Relaxed structures: amorphous Ni67Y23W10

A learned potential made each cell by melting and quenching, and DFT then relaxed it at 0 K.

A cell of the glass, with its volume free (Ni65W10Y22), relaxed in r2SCAN:
97
Lattice="11.3532 0 0 0 11.3532 0 0 0 11.3532" pbc="T T T"
W 3.201 7.622 0.145
Ni 6.295 2.627 0.192
Ni 10.108 6.341 0.43
Y 9.046 3.802 0.451
Y 3.519 1.323 0.777
Ni 2.909 9.963 0.787
Ni 6.174 0.537 1.126
Ni 0.344 4.417 1.064
Y 5.601 5.032 1.069
Y 0.115 8.923 1.136
Y 8.819 11.078 1.333
Ni 1.29 6.494 1.555
Y 0.216 1.7 1.655
Ni 2.905 3.794 1.753
Y 7.888 7.66 1.971
Ni 4.777 8.163 2.067
Ni 7.733 2.318 2.156
Ni 6.442 9.842 2.168
Ni 3.43 6.149 2.418
Ni 1.63 10.952 2.525
Ni 5.206 2.291 2.629
Ni 2.403 8.423 2.556
W 10.462 5.95 2.7
Ni 9.902 3.613 2.98
Ni 9.512 1.232 3.432
Ni 2.801 1.941 3.354
Ni 10.77 10.624 3.386
Ni 5.819 6.387 3.466
Y 4.047 10.58 3.475
Ni 6.662 3.847 3.629
Ni 8.301 5.41 3.667
Ni 8.387 9.701 3.744
W 4.351 4.361 3.752
Ni 0.9 7.103 3.893
Y 1.261 4.247 3.966
Y 6.953 0.63 4.127
Ni 6.093 8.873 4.391
Ni 1.395 9.497 4.487
W 10.396 8.571 4.592
Ni 8.079 7.509 4.881
Y 3.579 7.379 4.953
Y 0.833 0.876 5.169
W 10.126 6.087 5.358
Ni 9.441 11.118 5.441
Y 9.088 2.853 5.499
Y 4.333 2.078 5.628
Ni 3.717 4.776 6.013
Y 6.612 5.387 5.966
Ni 5.451 10.77 6.142
Ni 1.493 5.614 6.247
Ni 0.817 7.875 6.237
W 7.605 9.56 6.231
Ni 1.963 3.298 6.643
Ni 11.103 4.093 6.592
Ni 11.299 9.977 6.558
Ni 5.36 8.431 6.836
Ni 9.471 8.095 6.904
Ni 7.662 0.492 7.066
Ni 7.042 2.79 7.193
Y 2.946 10.031 7.158
Ni 8.99 5.001 7.488
Ni 0.217 2.021 7.592
Ni 4.76 6.198 7.647
Ni 11.016 6.42 7.684
W 10.003 0.233 7.815
Ni 5.443 1.176 7.829
Ni 4.87 3.602 7.779
Ni 9.271 2.601 8.284
Y 2.322 7.012 8.404
Ni 2.907 4.513 8.631
Ni 8.585 9.82 8.6
Ni 5.911 10.297 8.624
Y 7.125 7.582 8.709
Ni 0.831 11.016 8.731
Y 2.727 1.773 8.784
W 10.983 8.715 8.795
Y 0.027 4.272 9.301
Y 6.913 4.326 9.321
Ni 4.494 8.4 9.257
Ni 9.515 6.275 9.43
Y 7.728 0.939 9.841
Ni 3.392 10.655 9.823
Ni 10.908 1.504 9.948
Ni 4.494 5.983 9.962
Ni 5.144 0.981 10.111
Ni 1.697 9.118 10.076
Ni 4.333 3.478 10.327
Ni 10.246 10.606 10.272
Ni 0.564 6.961 10.457
Ni 9.432 8.315 10.637
Ni 7.487 9.564 10.823
Ni 1.257 0.036 11.027
Ni 1.582 2.815 10.988
Ni 7.821 6.34 11.04
W 2.516 5.107 11.106
Ni 5.797 7.594 11.207
W 5.198 9.95 11.281

A cell of the glass, with its volume free (Ni69W10Y24), relaxed in r2SCAN:
103
Lattice="11.6209 0 0 0 11.6209 0 0 0 11.6209" pbc="T T T"
Ni 10.151 10.242 0.042
Y 0.023 1.043 0.203
Y 5.16 7.089 0.259
Ni 8.866 0.898 0.381
Ni 7.089 2.729 0.594
Ni 1.73 3.371 0.641
Ni 9.974 6.346 0.597
Ni 2.145 5.758 0.842
Ni 2.303 8.281 0.808
Ni 9.453 3.412 1.089
Ni 7.887 7.28 1.35
Ni 5.683 0.93 1.482
Y 4.259 3.535 1.478
Ni 0.527 9.722 1.554
Y 7.341 10.033 1.68
W 0.373 6.95 1.928
W 10.011 8.634 1.903
Ni 11.521 4.409 2.039
Ni 10.098 11.239 2.195
Ni 3.595 6.913 2.401
Ni 10.739 1.947 2.542
Ni 3.596 1.005 2.634
Ni 1.56 2.218 2.645
Y 7.284 4.936 2.62
Y 3.862 9.83 2.574
Ni 9.791 6.258 2.932
Ni 5.895 7.378 2.885
Y 8.075 1.516 3.045
Ni 1.746 8.271 3.398
Ni 9.655 3.937 3.484
Y 2.229 4.95 3.512
Ni 5.53 2.526 3.563
Ni 5.705 0.1 3.728
Ni 8.208 7.827 3.672
Y 0.702 11.299 3.828
Ni 4.895 5.173 3.941
Ni 9.324 9.957 3.99
Ni 6.246 9.315 4.244
Ni 11.455 5.518 4.356
Y 11.518 2.846 4.944
Y 11.081 8.138 4.937
Y 3.285 1.973 5.044
Ni 9.935 0.541 5.07
Y 4.111 7.612 5.074
Ni 2.417 9.801 5.147
Ni 7.61 11.088 5.075
Ni 6.576 3.944 5.166
Ni 6.608 6.694 5.163
Ni 8.652 2.683 5.423
Ni 6.512 1.556 5.606
Ni 1.702 6.749 5.596
Y 8.94 5.417 5.801
Ni 3.278 4.684 5.949
W 7.931 8.724 5.905
Y 4.95 10.985 6.344
Ni 9.812 10.202 6.411
Ni 0.554 10.034 6.69
Ni 2.067 0.124 6.79
Ni 4.997 2.873 6.785
W 5.526 5.339 6.91
W 11.279 0.729 7.193
Ni 2.63 8.818 7.204
Ni 1.496 2.383 7.393
Ni 9.93 2.961 7.377
Ni 7.343 3.448 7.411
Y 0.52 5.045 7.399
Y 8.213 0.447 7.546
Ni 3.24 6.564 7.471
Ni 7.411 6.939 7.492
Ni 9.744 7.729 7.483
Ni 0.582 7.694 7.566
Ni 3.174 4.189 8.222
Ni 7.979 9.358 8.273
W 3.639 1.375 8.384
Y 5.342 8.382 8.416
Ni 9.356 5.369 8.499
Ni 6.17 1.497 8.664
W 2.779 10.418 8.851
Ni 11.454 2.598 9.129
W 5.348 3.694 9.057
Y 11.016 9.751 9.056
Ni 1.171 0.529 9.237
Ni 7.074 5.361 9.206
Ni 4.682 5.987 9.324
Ni 5.073 11.111 9.329
Ni 10.944 6.881 9.416
Ni 10.144 0.647 9.528
W 2.171 2.766 9.923
Y 8.562 2.958 9.922
Y 2.135 7.262 9.901
Ni 8.446 10.691 10.195
Y 8.47 7.705 10.337
Ni 3.337 4.684 10.749
Ni 5.041 2.189 10.838
Ni 3.891 9.391 10.794
Ni 6.287 9.653 10.761
W 6.742 0.486 10.921
Y 11.418 4.676 10.878
Ni 1.455 10.015 10.916
Ni 5.914 4.556 11.195
Ni 11.454 8.11 11.404
Y 3.327 0.344 11.612
Ni 8.1 5.122 11.574

A cell of the glass, with its volume free (Ni65W10Y22), relaxed in r2SCAN:
97
Lattice="11.3413 0 0 0 11.3413 0 0 0 11.3413" pbc="T T T"
W 0.62 1.633 0.165
Ni 4.852 1.984 0.372
Y 8.453 5.645 0.412
Y 4.762 6.692 0.39
W 6.931 8.932 0.52
Ni 4.352 9.534 0.616
Y 1.675 8.517 0.666
Ni 2.65 2.649 0.815
Ni 11.106 10.756 0.757
W 8.548 10.888 0.814
Ni 2.437 5.181 0.915
Ni 2.337 0.011 1.136
Y 7.517 2.516 1.131
Y 9.943 8.188 1.693
Ni 10.178 3.88 1.769
Ni 10.203 1.437 1.931
Ni 0.168 5.895 1.852
Y 5.459 0.046 2.326
Y 4.472 3.836 2.513
Ni 7.296 7.179 2.485
Ni 5.344 8.498 2.532
Ni 3.229 9.559 2.731
Ni 7.04 4.77 2.833
Ni 3.176 1.268 2.934
Ni 7.601 9.654 2.886
Ni 9.88 10.56 2.855
Y 1.127 2.959 3.044
Ni 9.369 5.831 3.145
Ni 8.197 0.745 3.252
Y 2.458 6.705 3.429
Y 1.02 10.731 3.438
Ni 5.325 6.367 3.626
Ni 6.487 2.205 3.948
Ni 0.085 5.133 4.168
Ni 8.828 7.923 4.179
Y 9.074 3.325 4.323
Ni 11.3 7.725 4.28
Ni 10.54 1.062 4.469
Ni 4.116 8.527 4.658
W 6.5 8.595 4.744
Ni 7.45 6.058 4.794
Ni 3.905 2.485 4.863
Ni 5.711 4.208 4.923
Ni 6.648 11.159 4.857
Ni 3.078 4.678 5.132
Ni 1.887 8.771 5.439
Y 3.841 11.12 5.372
Y 9.153 10.22 5.465
W 9.865 6.286 5.711
Ni 1.176 6.115 6.036
Ni 8.021 1.449 6.137
Ni 5.765 1.827 6.165
Y 4.841 6.456 6.29
Y 1.508 3.014 6.47
Ni 7.982 7.731 6.509
Ni 11.101 8.105 6.72
Ni 10.36 1.737 6.801
Ni 4.509 3.675 6.988
Ni 10.32 4.234 6.973
Y 7.498 4.443 7.03
Y 0.502 10.77 7.047
Ni 4.31 8.86 7.195
Ni 3.796 1.48 7.539
Y 6.356 10.414 7.491
Ni 2.875 5.401 7.692
W 2.109 7.859 7.706
Ni 8.845 0.197 8.001
Ni 2.823 10.535 7.959
Ni 9.225 9.161 8.071
Ni 9.652 6.803 8.212
W 0.487 5.713 8.384
Ni 8.99 2.703 8.463
Ni 1.706 1.324 8.712
Ni 5.394 4.975 8.888
Y 6.19 2.063 8.993
Ni 0.297 3.296 9.024
Ni 4.211 7.051 8.951
Y 7.023 7.231 8.985
W 0.104 8.464 9.215
W 10.686 1.113 9.37
Ni 9.791 4.786 9.417
Y 3.093 3.724 9.743
Ni 7.671 9.993 9.725
Ni 7.505 4.156 9.803
Ni 2.933 8.859 9.754
Ni 5.295 9.107 9.817
Ni 2.091 6.456 10.046
Ni 9.96 10.332 10.032
Ni 1.063 10.602 10.008
Y 3.633 0.184 10.224
Ni 8.341 0.996 10.239
Ni 9.042 8.131 10.459
Ni 10.965 6.646 10.71
Ni 9.718 2.897 10.85
Ni 6.236 11.314 11.049
Ni 5.601 4.147 11.152
W 0.36 4.388 11.255

A cell of the glass, with its volume free (Ni69W10Y24), relaxed in r2SCAN:
103
Lattice="11.6113 0 0 0 11.6113 0 0 0 11.6113" pbc="T T T"
Ni 10.301 3.297 0.002
W 3.525 11.346 0.016
Ni 3.219 7.143 0.204
Y 1.189 8.826 0.152
Ni 1.144 11.471 0.242
Ni 10.448 0.667 0.385
Y 0.358 5.744 0.445
Ni 6.007 6.388 0.59
Ni 8.145 11.533 0.557
Y 8.667 5.808 0.837
Y 3.491 4.665 1.159
Ni 6.205 3.896 1.271
Y 0.647 2.348 1.613
Ni 4.423 2.185 1.714
Y 9.988 9.607 1.685
Y 8.437 2.288 1.886
Ni 7.244 9.768 1.926
Ni 2.771 9.899 1.908
Ni 2.722 0.662 2.279
Ni 2.011 7.087 2.318
Ni 10.427 4.4 2.38
Ni 10.945 6.913 2.625
Y 4.674 7.88 2.561
Ni 0.656 11.108 2.558
Y 5.414 11.486 2.574
Ni 6.316 5.639 2.846
Ni 7.573 7.667 2.797
Ni 1.097 4.878 3.061
Ni 0.644 8.878 3.276
Ni 10.572 0.887 3.354
Ni 2.7 3.14 3.416
Ni 8.721 5.729 3.5
W 5.209 3.504 3.599
Ni 7.493 3.872 3.964
Ni 3.391 5.475 3.984
Ni 6.43 9.149 4.198
Y 8.353 11.065 4.191
Ni 4.096 1.335 4.281
Ni 11.15 3.071 4.267
Ni 10.877 5.444 4.477
Ni 8.883 2.032 4.589
W 1.138 6.931 4.598
Ni 11.1 10.51 4.563
Ni 6.513 1.704 4.656
Y 2.849 10.038 4.77
Y 9.51 7.915 4.901
Y 1.361 1.299 4.984
Ni 5.676 11.105 5.413
Ni 3.8 3.586 5.517
Y 6.022 6.329 5.481
Ni 3.348 7.359 5.517
W 1.452 4.488 5.609
Ni 10.403 0.917 6.041
Ni 0.366 8.71 6.047
Y 9.215 4.166 6.078
Ni 6.423 3.685 6.248
Ni 5.047 8.897 6.17
Ni 7.287 9.484 6.401
Ni 9.754 10.123 6.556
Ni 0.465 10.979 6.705
Ni 11.588 2.938 6.803
Ni 11.243 6.224 6.772
Y 4.748 1.661 7.011
Y 7.799 0.754 7.106
Ni 3.364 5.07 7.212
Ni 2.302 2.647 7.291
W 1.809 6.965 7.411
Ni 2.674 9.291 7.387
Ni 2.492 0.076 7.496
Ni 7.605 5.505 7.611
Ni 4.255 7.26 7.761
Ni 9.804 2.207 8.05
Ni 1.174 4.577 8.206
Ni 6.623 7.747 8.17
Y 9.311 7.492 8.324
W 5.451 4.724 8.373
Ni 8.234 9.784 8.438
Ni 7.545 3.245 8.529
Ni 9.933 11.54 8.495
Y 5.107 10.14 8.709
Y 0.102 9.457 8.775
Y 10.175 4.55 9.292
Ni 3.503 1.001 9.404
Y 0.602 1.39 9.407
W 3.308 3.408 9.361
Ni 0.364 6.7 9.379
Ni 2.891 8.305 9.587
Ni 2.365 10.601 9.638
W 2.812 5.867 9.751
Ni 7.309 5.884 9.923
Ni 7.604 11.437 9.858
W 5.122 7.082 10.009
W 9.026 1.665 10.281
Ni 1.24 3.825 10.645
Ni 9.778 10.35 10.592
Y 5.819 1.884 10.739
Ni 5.33 4.633 10.753
Ni 7.806 3.714 10.931
Ni 10.298 7.844 10.881
Y 7.485 8.69 11.034
Ni 2.846 2.086 11.46
Ni 4.468 9.065 11.508
Ni 5.962 10.879 11.54

A cell of the glass, with its volume free (Ni65W10Y22), relaxed in r2SCAN:
97
Lattice="11.3505 0 0 0 11.3505 0 0 0 11.3505" pbc="T T T"
Ni 4.377 6.519 0.25
Ni 7.208 9.633 0.199
Ni 1.876 0.546 0.324
Ni 6.605 3.445 0.307
W 4.234 4.084 0.302
W 7.162 5.973 0.301
Ni 2.118 7.504 0.408
Ni 9.208 3.044 0.497
Ni 0.045 2.172 0.617
Y 4.17 9.628 0.794
Ni 2.116 5.164 0.898
W 10.853 11.183 0.924
Ni 6.091 0.245 1.3
Ni 2.525 2.667 1.368
Ni 9.312 9.264 1.354
Ni 1.432 9.797 1.481
Ni 8.508 0.086 1.609
Ni 6.013 7.605 1.695
Ni 3.48 0.574 2.043
Ni 8.477 7.077 2.045
Ni 7.651 2.261 2.131
Ni 5.596 5.074 2.068
W 8.212 4.602 2.222
W 5.181 2.306 2.328
Y 11.208 7.632 2.283
Ni 9.971 1.786 2.605
W 7.093 9.57 2.624
Y 3.246 7.093 2.845
Y 0.327 4.01 2.851
W 3.556 4.094 3.234
Ni 3.105 9.91 3.232
Y 1.253 0.907 3.389
Ni 7.214 0.616 3.609
Ni 5.059 11.231 3.641
Ni 5.11 8.861 3.797
Ni 0.964 9.493 3.757
Ni 6.457 3.616 3.916
Ni 9.747 5.842 3.881
Y 9.783 10.674 4.035
Ni 8.7 8.222 4.076
Ni 3.632 1.88 4.317
Y 6.52 6.444 4.333
W 8.919 3.555 4.497
Ni 0.99 5.977 4.574
Ni 10.565 1.859 4.984
Ni 11.002 7.891 5.052
Ni 2.155 3.724 5.235
Ni 3.388 5.838 5.213
Ni 2.063 8.061 5.262
Ni 8.235 1.409 5.51
W 5.758 1.597 5.542
Ni 4.629 3.767 5.559
Ni 11.082 4.242 5.606
Y 6.789 9.997 5.787
Y 3.249 10.617 5.809
Ni 4.414 7.946 5.888
Ni 0.454 10.055 5.927
Ni 7.11 3.572 6.278
Ni 9.265 8.932 6.258
Y 9.241 6.086 6.566
Ni 3.57 1.867 6.725
Ni 9.464 2.976 6.946
Y 0.924 2.022 7.027
Y 1.45 6.211 7.32
Ni 6.987 7.887 7.322
Y 5.225 5.834 7.418
Ni 3.055 4.07 7.525
Ni 11.143 8.514 7.548
Y 9.675 0.121 7.64
Ni 5.343 0.224 7.596
Ni 2.3 8.835 7.637
Ni 7.339 1.528 7.691
Ni 4.749 9.253 7.809
Ni 0.823 10.702 8.108
Ni 10.964 4.416 8.313
Ni 7.211 10.345 8.62
W 8.911 8.572 8.657
Y 5.077 2.662 8.838
Ni 10.366 6.654 9.037
Y 8.176 3.951 9.111
Ni 7.829 6.469 9.207
Y 3.048 11.161 9.26
Ni 10.393 2.55 9.64
Ni 3.406 5.331 9.632
Ni 3.128 7.834 9.594
Y 5.819 8.109 9.856
Ni 0.01 0.507 10.026
Ni 5.738 5.112 9.958
Ni 1.231 6.099 10.049
Y 1.715 3.174 10.054
Ni 5.541 11.089 10.145
Y 0.46 8.89 10.2
Ni 9.323 10.211 10.474
Y 7.83 1.065 10.576
Ni 8.907 7.716 10.98
Ni 4.367 1.575 11.343
Y 10.431 5.268 11.269

A cell of the glass, with its volume free (Ni69W10Y24), relaxed in r2SCAN:
103
Lattice="11.6136 0 0 0 11.6136 0 0 0 11.6136" pbc="T T T"
Ni 9.63 8.658 0.084
Ni 8.996 6.016 0.236
Y 11.451 4.144 0.382
Ni 2.831 9.004 0.416
Ni 5.788 10.78 0.48
Y 3.398 0.625 0.671
W 9.982 1.252 0.706
Ni 3.744 6.855 0.682
Y 6.487 2.244 0.829
Ni 2.327 3.086 1.018
Ni 8.757 3.661 1.031
Ni 7.435 9.059 0.989
Ni 4.612 4.412 1.131
Ni 10.964 6.813 1.156
Ni 9.206 10.649 1.386
Y 6.498 6.43 1.592
Y 0.653 10.573 1.714
Ni 0.402 1.738 1.915
W 2.559 5.354 2.188
W 1.534 7.666 2.202
Ni 8.203 0.899 2.412
Ni 5.584 0.299 2.522
Ni 9.359 5.508 2.45
Y 4.518 9.146 2.467
Y 9.856 8.479 2.838
Ni 7.124 4.162 2.857
Ni 0.999 3.575 3.125
Ni 10.358 0.088 3.253
Ni 4.662 5.518 3.443
W 0.044 5.873 3.409
Ni 3.397 11.465 3.415
Y 9.822 3.01 3.51
Y 3.748 2.644 3.593
Ni 1.184 0.628 3.834
Ni 6.728 1.81 3.965
Ni 1.973 9.713 3.987
Y 7.361 10.316 4.083
W 2.91 7.329 4.401
Y 7.948 6.504 4.639
Ni 2.19 4.825 4.695
Ni 0.396 7.942 4.684
Ni 5.201 0.127 4.84
Ni 8.831 0.954 4.829
Ni 5.375 7.58 4.774
W 11.464 10.248 5.105
Ni 1.111 2.585 5.349
Ni 11.38 4.479 5.392
Ni 4.133 9.619 5.384
Ni 11.107 0.876 5.535
Y 6.277 3.96 5.502
Ni 9.368 8.817 5.516
Ni 10.329 6.541 5.69
Ni 4.122 5.583 5.77
Y 2.575 0.418 6.21
Ni 4.946 1.94 6.206
Ni 7.175 1.319 6.3
Ni 1.847 9.102 6.278
Ni 3.148 3.405 6.436
Ni 7.024 8.648 6.351
Y 1.355 6.411 6.845
Ni 6.176 6.386 6.757
Ni 3.881 7.692 6.766
Y 9.628 2.872 6.947
Ni 8.317 5.186 7.124
Ni 11.095 8.555 7.096
Y 9.192 11.067 7.225
Ni 0.982 3.817 7.415
Ni 0.159 1.572 7.643
Y 5.638 11.118 7.59
W 8.944 7.433 7.75
Ni 10.693 5.443 7.791
Ni 3.308 9.753 7.939
Ni 4.282 2.087 8.361
Y 4.08 4.914 8.474
Y 0.564 10.65 8.53
Ni 7.695 9.303 8.616
Y 5.434 8.096 8.779
Y 6.815 2.727 8.89
Ni 6.893 5.801 8.912
Ni 3.188 0.163 9.081
Ni 10.945 3.424 9.229
Ni 10.055 9.03 9.346
Ni 1.014 5.25 9.433
Y 1.965 2.501 9.643
W 9.08 4.989 9.643
Ni 10.476 1.128 9.671
Y 2.412 7.842 9.702
W 10.782 6.812 10.059
Ni 5.203 0.808 10.231
Ni 4.246 10.163 10.364
Ni 8.975 2.654 10.516
W 7.841 7.621 10.507
Y 7.936 11.099 10.577
Ni 4.615 3.198 10.661
Ni 5.202 6.001 10.706
Ni 1.837 10.646 10.739
Ni 10.72 10.755 11.039
Ni 7.044 4.597 11.06
Ni 2.916 4.851 11.067
Ni 0.63 1.016 11.327
Ni 0.389 8.675 11.345
Ni 5.45 8.405 11.425
Ni 1.337 6.432 11.6
